Relaxed structures: Mo0.75W0.25S2 on BiTeBr

In the stack, the two sheets are strained by up to about 3% to share a cell.

The stack (Bi9Br9Mo12S32Te9W4), relaxed in r2SCAN+rVV10:
75
Lattice="12.7702 0 0 -6.3851 11.0593 0 0 0 24.0827" pbc="T T F"
Te 2.128 1.229 6.991
Te 6.385 1.228 6.99
Te 10.642 1.228 6.99
Te 0 4.915 6.991
Te 4.256 4.915 6.99
Te 8.514 4.916 6.989
Te -2.128 8.602 6.991
Te 2.128 8.602 6.991
Te 6.385 8.602 6.99
Bi 4.258 -0.001 8.749
Bi 12.769 -0.001 8.747
Bi 2.128 3.688 8.749
Bi 8.513 -0.001 8.752
Bi -2.129 3.687 8.751
Bi 6.385 3.687 8.753
Bi -4.256 7.372 8.751
Bi 0.001 7.373 8.752
Bi 4.256 7.373 8.752
Br -0.005 2.464 10.58
Br 4.265 2.462 10.586
Br 8.51 2.46 10.593
Br -2.13 6.143 10.594
Br 2.13 6.148 10.594
Br 6.385 6.139 10.593
Br -4.253 9.823 10.58
Br 0.004 9.83 10.594
Br 4.249 9.826 10.588
S 0.311 2.01 13.989
S 3.5 2.012 13.984
S 6.69 2.015 13.968
S 9.896 2.014 13.973
S -1.284 4.771 13.971
S 1.905 4.771 13.973
S 5.097 4.773 13.967
S 8.292 4.778 13.964
S -2.888 7.549 13.971
S 0.312 7.545 13.967
S 3.502 7.546 13.968
S 6.699 7.55 13.973
S -4.482 10.31 13.989
S -1.293 10.31 13.973
S 1.909 10.306 13.967
S 5.105 10.312 13.979
Mo 0.305 0.167 15.537
Mo 3.507 0.167 15.533
Mo 6.69 0.167 15.521
Mo 9.893 0.167 15.525
W -1.286 2.934 15.528
Mo 1.906 2.941 15.533
W 5.099 2.935 15.523
Mo 8.292 2.941 15.52
Mo -2.888 5.697 15.52
Mo 0.315 5.696 15.522
Mo 3.497 5.696 15.521
Mo 6.7 5.697 15.519
W -4.479 8.465 15.528
Mo -1.286 8.471 15.523
W 1.907 8.465 15.519
Mo 5.099 8.471 15.525
S 0.307 2.016 17.083
S 3.507 2.016 17.08
S 6.694 2.014 17.072
S 9.888 2.015 17.075
S -1.287 4.776 17.074
S 1.907 4.782 17.08
S 5.099 4.775 17.072
S 8.292 4.778 17.073
S -2.883 7.542 17.074
S 0.313 7.544 17.072
S 3.5 7.543 17.073
S 6.697 7.542 17.075
S -4.478 10.302 17.083
S -1.283 10.307 17.079
S 1.905 10.303 17.072
S 5.096 10.307 17.083
